Relaxed surfaces of Zn2MoNi20B6 (F-43m)

Miller indices refer to the conventional cell with roughly a = 10.4 Å. A slab's termination, or an adsorbate's site, needn't be the most stable one. Unless it was free, the lattice is the bulk crystal's, which may come from another functional.

A (111) slab (12 B, 2 Mo, 40 Ni and 4 Zn atoms), relaxed in RPBE with the first 41 atoms held:
58
Lattice="7.4979 0 0 -3.7489 6.4933 0 0 0 25.9267" pbc="T T F"
Zn 0 0 5.805
Ni -1.24 2.226 6.173
Ni 1.24 2.226 6.173
Ni -2.441 4.306 6.173
Ni 2.441 4.306 6.173
Ni -1.201 6.454 6.173
Ni 1.201 6.454 6.173
Ni 3.749 2.164 6.874
Mo 0 4.329 7.339
B 2.063 1.191 7.711
B 5.434 1.191 7.711
B 3.749 4.111 7.711
Ni 0 1.455 8.134
Ni -2.489 5.766 8.134
Ni 2.489 5.766 8.134
Ni 3.749 0.113 8.392
Ni 1.972 3.19 8.392
Ni 5.526 3.19 8.392
Ni 2.011 1.161 9.811
Ni 5.487 1.161 9.811
Ni 3.749 4.171 9.811
Ni 0 2.873 10.068
Ni -1.261 5.057 10.068
Ni 1.261 5.057 10.068
B 3.749 0.191 10.497
B 2.04 3.151 10.497
B 5.458 3.151 10.497
Zn 0 0 10.631
Ni 3.749 2.164 11.265
Ni 2.488 0.053 12.174
Ni 5.01 0.053 12.174
Ni 1.29 2.128 12.174
Ni 6.208 2.128 12.174
Zn 0 4.329 12.162
Ni 2.551 4.312 12.174
Ni 4.947 4.312 12.174
Ni 0 0 13.094
Mo 3.749 2.164 13.692
B 0 1.974 13.827
B -2.04 5.506 13.827
B 2.04 5.506 13.827
Ni -1.316 3.569 14.235
Ni 1.316 3.569 14.235
Ni 0 5.849 14.235
Ni 1.774 1.024 14.493
Ni 5.724 1.024 14.493
Ni 3.749 4.445 14.493
Ni 0 2.007 15.917
Ni -2.011 5.49 15.917
Ni 2.011 5.49 15.917
Ni 3.749 0.733 16.263
Ni 2.509 2.88 16.263
Ni 4.989 2.88 16.263
Zn 0 4.329 16.524
B 1.667 0.963 16.565
B 5.831 0.963 16.565
B 3.749 4.568 16.565
Ni 0 0 17.275

A (111) slab with H added as an adsorbate (12 B, 1 H, 2 Mo, 40 Ni and 4 Zn atoms), relaxed in RPBE with the first 40 atoms held:
59
Lattice="7.4979 0 0 -3.7489 6.4933 0 0 0 25.9267" pbc="T T F"
Ni 0 0 6.157
B 1.668 0.963 6.866
B 5.83 0.963 6.866
Zn 0 4.329 6.893
B 3.749 4.567 6.866
Ni 3.749 0.731 7.178
Ni 2.507 2.881 7.178
Ni 4.991 2.881 7.178
Ni 0 2.008 7.51
Ni -2.01 5.489 7.51
Ni 2.01 5.489 7.51
Ni 1.776 1.025 8.937
Ni 5.722 1.025 8.937
Ni 3.749 4.443 8.937
Ni -1.29 3.584 9.194
Ni 1.29 3.584 9.194
Ni 0 5.818 9.194
B 0 1.974 9.599
B -2.04 5.506 9.599
B 2.04 5.506 9.599
Mo 3.749 2.164 9.734
Ni 0 0 10.333
Ni 2.488 0.053 11.253
Ni 5.01 0.053 11.253
Ni 1.29 2.128 11.253
Ni 6.208 2.128 11.253
Zn 0 4.329 11.265
Ni 2.551 4.312 11.253
Ni 4.947 4.312 11.253
Ni 3.749 2.164 12.162
Zn 0 0 12.795
B 3.749 0.191 12.93
B 2.04 3.151 12.93
B 5.458 3.151 12.93
Ni 0 2.873 13.359
Ni -1.261 5.057 13.359
Ni 1.261 5.057 13.359
Ni 2.011 1.161 13.616
Ni 5.487 1.161 13.616
Ni 3.749 4.171 13.616
Ni 3.749 0.121 15.032
Ni 1.969 3.191 15.038
Ni 5.529 3.191 15.038
Ni 0 1.443 15.284
Ni -2.486 5.768 15.285
Ni 2.486 5.768 15.285
B 2.058 1.195 15.722
B 5.44 1.195 15.722
B 3.749 4.123 15.719
Mo 0 4.334 16.115
Ni 3.749 2.172 16.549
Ni -1.203 6.469 17.248
Ni 1.203 6.469 17.248
Ni -1.244 2.233 17.275
Ni 1.244 2.233 17.275
Ni -2.454 4.315 17.256
Ni 2.454 4.315 17.256
Zn 3.749 6.492 17.603
H 0 3.366 17.812

A (111) slab with H added as an adsorbate (12 B, 1 H, 2 Mo, 40 Ni and 4 Zn atoms), relaxed in RPBE with the first 41 atoms held:
59
Lattice="7.4979 0 0 -3.7489 6.4933 0 0 0 25.9267" pbc="T T F"
Zn 0 0 5.805
Ni -1.24 2.226 6.173
Ni 1.24 2.226 6.173
Ni -2.441 4.306 6.173
Ni 2.441 4.306 6.173
Ni -1.201 6.454 6.173
Ni 1.201 6.454 6.173
Ni 3.749 2.164 6.874
Mo 0 4.329 7.339
B 2.063 1.191 7.711
B 5.434 1.191 7.711
B 3.749 4.111 7.711
Ni 0 1.455 8.134
Ni -2.489 5.766 8.134
Ni 2.489 5.766 8.134
Ni 3.749 0.113 8.392
Ni 1.972 3.19 8.392
Ni 5.526 3.19 8.392
Ni 2.011 1.161 9.811
Ni 5.487 1.161 9.811
Ni 3.749 4.171 9.811
Ni 0 2.873 10.068
Ni -1.261 5.057 10.068
Ni 1.261 5.057 10.068
B 3.749 0.191 10.497
B 2.04 3.151 10.497
B 5.458 3.151 10.497
Zn 0 0 10.631
Ni 3.749 2.164 11.265
Ni 2.488 0.053 12.174
Ni 5.01 0.053 12.174
Ni 1.29 2.128 12.174
Ni 6.208 2.128 12.174
Zn 0 4.329 12.162
Ni 2.551 4.312 12.174
Ni 4.947 4.312 12.174
Ni 0 0 13.094
Mo 3.749 2.164 13.692
B 0 1.974 13.827
B -2.04 5.506 13.827
B 2.04 5.506 13.827
Ni -1.331 3.56 14.246
Ni 1.331 3.56 14.246
Ni 0 5.866 14.246
Ni 1.771 1.022 14.491
Ni 5.727 1.022 14.491
Ni 3.749 4.448 14.491
Ni 0 2.011 15.915
Ni -2.007 5.488 15.915
Ni 2.007 5.488 15.915
Ni 3.749 0.723 16.326
Ni 2.5 2.885 16.326
Ni 4.997 2.885 16.326
B 1.643 0.949 16.55
B 5.854 0.949 16.55
Zn 0 4.329 16.528
B 3.749 4.596 16.55
H 3.749 2.164 17.229
Ni 0 0 17.28

A (111) slab with H added as an adsorbate (12 B, 1 H, 2 Mo, 40 Ni and 4 Zn atoms), relaxed in RPBE with the first 40 atoms held:
59
Lattice="7.4979 0 0 -3.7489 6.4933 0 0 0 25.9267" pbc="T T F"
Ni 0 0 6.157
B 1.668 0.963 6.866
B 5.83 0.963 6.866
Zn 0 4.329 6.893
B 3.749 4.567 6.866
Ni 3.749 0.731 7.178
Ni 2.507 2.881 7.178
Ni 4.991 2.881 7.178
Ni 0 2.008 7.51
Ni -2.01 5.489 7.51
Ni 2.01 5.489 7.51
Ni 1.776 1.025 8.937
Ni 5.722 1.025 8.937
Ni 3.749 4.443 8.937
Ni -1.29 3.584 9.194
Ni 1.29 3.584 9.194
Ni 0 5.818 9.194
B 0 1.974 9.599
B -2.04 5.506 9.599
B 2.04 5.506 9.599
Mo 3.749 2.164 9.734
Ni 0 0 10.333
Ni 2.488 0.053 11.253
Ni 5.01 0.053 11.253
Ni 1.29 2.128 11.253
Ni 6.208 2.128 11.253
Zn 0 4.329 11.265
Ni 2.551 4.312 11.253
Ni 4.947 4.312 11.253
Ni 3.749 2.164 12.162
Zn 0 0 12.795
B 3.749 0.191 12.93
B 2.04 3.151 12.93
B 5.458 3.151 12.93
Ni 0 2.873 13.359
Ni -1.261 5.057 13.359
Ni 1.261 5.057 13.359
Ni 2.011 1.161 13.616
Ni 5.487 1.161 13.616
Ni 3.749 4.171 13.616
Ni 3.752 0.131 15.04
Ni 1.978 3.187 15.027
Ni 5.512 3.178 15.04
Ni 0.007 1.458 15.298
Ni -2.482 5.762 15.292
Ni 2.49 5.759 15.298
B 2.058 1.181 15.709
B 5.438 1.189 15.728
B 3.755 4.121 15.709
Mo -0.004 4.331 16.072
Ni 3.74 2.169 16.618
Ni -2.412 4.301 17.249
Ni -1.182 6.431 17.249
Ni -1.225 2.217 17.259
Ni 1.247 2.212 17.264
Ni 2.457 4.307 17.264
Ni 1.217 6.446 17.259
Zn -3.733 6.484 17.623
H 2.698 2.771 17.96

A (111) slab with H added as an adsorbate (12 B, 1 H, 2 Mo, 40 Ni and 4 Zn atoms), relaxed in RPBE with the first 40 atoms held:
59
Lattice="7.4979 0 0 -3.7489 6.4933 0 0 0 25.9267" pbc="T T F"
Ni 0 0 6.157
B 1.668 0.963 6.866
B 5.83 0.963 6.866
Zn 0 4.329 6.893
B 3.749 4.567 6.866
Ni 3.749 0.731 7.178
Ni 2.507 2.881 7.178
Ni 4.991 2.881 7.178
Ni 0 2.008 7.51
Ni -2.01 5.489 7.51
Ni 2.01 5.489 7.51
Ni 1.776 1.025 8.937
Ni 5.722 1.025 8.937
Ni 3.749 4.443 8.937
Ni -1.29 3.584 9.194
Ni 1.29 3.584 9.194
Ni 0 5.818 9.194
B 0 1.974 9.599
B -2.04 5.506 9.599
B 2.04 5.506 9.599
Mo 3.749 2.164 9.734
Ni 0 0 10.333
Ni 2.488 0.053 11.253
Ni 5.01 0.053 11.253
Ni 1.29 2.128 11.253
Ni 6.208 2.128 11.253
Zn 0 4.329 11.265
Ni 2.551 4.312 11.253
Ni 4.947 4.312 11.253
Ni 3.749 2.164 12.162
Zn 0 0 12.795
B 3.749 0.191 12.93
B 2.04 3.151 12.93
B 5.458 3.151 12.93
Ni 0 2.873 13.359
Ni -1.261 5.057 13.359
Ni 1.261 5.057 13.359
Ni 2.011 1.161 13.616
Ni 5.487 1.161 13.616
Ni 3.749 4.171 13.616
Ni 3.749 0.115 15.037
Ni 1.974 3.189 15.037
Ni 5.524 3.189 15.037
Ni 0 1.458 15.292
Ni -2.486 5.764 15.292
Ni 2.486 5.764 15.292
B 2.058 1.188 15.727
B 5.44 1.188 15.727
B 3.749 4.117 15.727
Mo 0 4.329 16.11
Ni 3.749 2.164 16.557
Ni -1.248 2.217 17.26
Ni 1.248 2.217 17.26
Ni -2.453 4.304 17.26
Ni 2.453 4.304 17.26
Ni -1.205 6.466 17.26
Ni 1.205 6.466 17.26
Zn 0 0 17.611
H 0 4.329 17.896

A (111) slab with OH added as an adsorbate (12 B, 1 H, 2 Mo, 40 Ni, 1 O and 4 Zn atoms), relaxed in RPBE with the first 40 atoms held:
60
Lattice="7.4979 0 0 -3.7489 6.4933 0 0 0 25.9267" pbc="T T F"
Ni 0 0 6.157
B 1.668 0.963 6.866
B 5.83 0.963 6.866
Zn 0 4.329 6.893
B 3.749 4.567 6.866
Ni 3.749 0.731 7.178
Ni 2.507 2.881 7.178
Ni 4.991 2.881 7.178
Ni 0 2.008 7.51
Ni -2.01 5.489 7.51
Ni 2.01 5.489 7.51
Ni 1.776 1.025 8.937
Ni 5.722 1.025 8.937
Ni 3.749 4.443 8.937
Ni -1.29 3.584 9.194
Ni 1.29 3.584 9.194
Ni 0 5.818 9.194
B 0 1.974 9.599
B -2.04 5.506 9.599
B 2.04 5.506 9.599
Mo 3.749 2.164 9.734
Ni 0 0 10.333
Ni 2.488 0.053 11.253
Ni 5.01 0.053 11.253
Ni 1.29 2.128 11.253
Ni 6.208 2.128 11.253
Zn 0 4.329 11.265
Ni 2.551 4.312 11.253
Ni 4.947 4.312 11.253
Ni 3.749 2.164 12.162
Zn 0 0 12.795
B 3.749 0.191 12.93
B 2.04 3.151 12.93
B 5.458 3.151 12.93
Ni 0 2.873 13.359
Ni -1.261 5.057 13.359
Ni 1.261 5.057 13.359
Ni 2.011 1.161 13.616
Ni 5.487 1.161 13.616
Ni 3.749 4.171 13.616
Ni 3.749 0.101 15.049
Ni 1.975 3.184 15.021
Ni 5.522 3.184 15.021
Ni 0 1.447 15.274
Ni -2.46 5.776 15.33
Ni 2.46 5.776 15.33
B 2.06 1.179 15.721
B 5.438 1.179 15.721
B 3.749 4.118 15.706
Mo 0 4.27 16.026
Ni 3.749 2.174 16.487
Ni -1.23 2.247 17.232
Ni 1.23 2.247 17.232
Ni -2.463 4.291 17.248
Ni 2.463 4.291 17.248
Ni -1.215 6.44 17.322
Ni 1.215 6.44 17.322
Zn 0 0.011 17.598
O 3.749 0.041 18.822
H 3.749 0.939 19.201

A (111) slab with OH added as an adsorbate (12 B, 1 H, 2 Mo, 40 Ni, 1 O and 4 Zn atoms), relaxed in RPBE with the first 41 atoms held:
60
Lattice="7.4979 0 0 -3.7489 6.4933 0 0 0 25.9267" pbc="T T F"
Zn 0 0 5.805
Ni -1.24 2.226 6.173
Ni 1.24 2.226 6.173
Ni -2.441 4.306 6.173
Ni 2.441 4.306 6.173
Ni -1.201 6.454 6.173
Ni 1.201 6.454 6.173
Ni 3.749 2.164 6.874
Mo 0 4.329 7.339
B 2.063 1.191 7.711
B 5.434 1.191 7.711
B 3.749 4.111 7.711
Ni 0 1.455 8.134
Ni -2.489 5.766 8.134
Ni 2.489 5.766 8.134
Ni 3.749 0.113 8.392
Ni 1.972 3.19 8.392
Ni 5.526 3.19 8.392
Ni 2.011 1.161 9.811
Ni 5.487 1.161 9.811
Ni 3.749 4.171 9.811
Ni 0 2.873 10.068
Ni -1.261 5.057 10.068
Ni 1.261 5.057 10.068
B 3.749 0.191 10.497
B 2.04 3.151 10.497
B 5.458 3.151 10.497
Zn 0 0 10.631
Ni 3.749 2.164 11.265
Ni 2.488 0.053 12.174
Ni 5.01 0.053 12.174
Ni 1.29 2.128 12.174
Ni 6.208 2.128 12.174
Zn 0 4.329 12.162
Ni 2.551 4.312 12.174
Ni 4.947 4.312 12.174
Ni 0 0 13.094
Mo 3.749 2.164 13.692
B 0 1.974 13.827
B -2.04 5.506 13.827
B 2.04 5.506 13.827
Ni -1.321 3.564 14.234
Ni 1.302 3.568 14.234
Ni -0.009 5.835 14.234
Ni 1.78 1.028 14.521
Ni 5.725 1.024 14.476
Ni 3.75 4.446 14.478
Ni 0.008 1.958 15.927
Ni -2.048 5.518 15.924
Ni 2.016 5.495 15.915
Ni 3.768 0.757 16.196
Ni 2.535 2.897 16.209
Ni 5.02 2.901 16.265
B 5.802 0.96 16.543
Zn -0.021 4.312 16.465
B 3.733 4.552 16.546
B 1.755 1.038 16.859
Ni 3.651 6.439 17.36
O 1.491 0.874 18.299
H 2.123 0.252 18.705
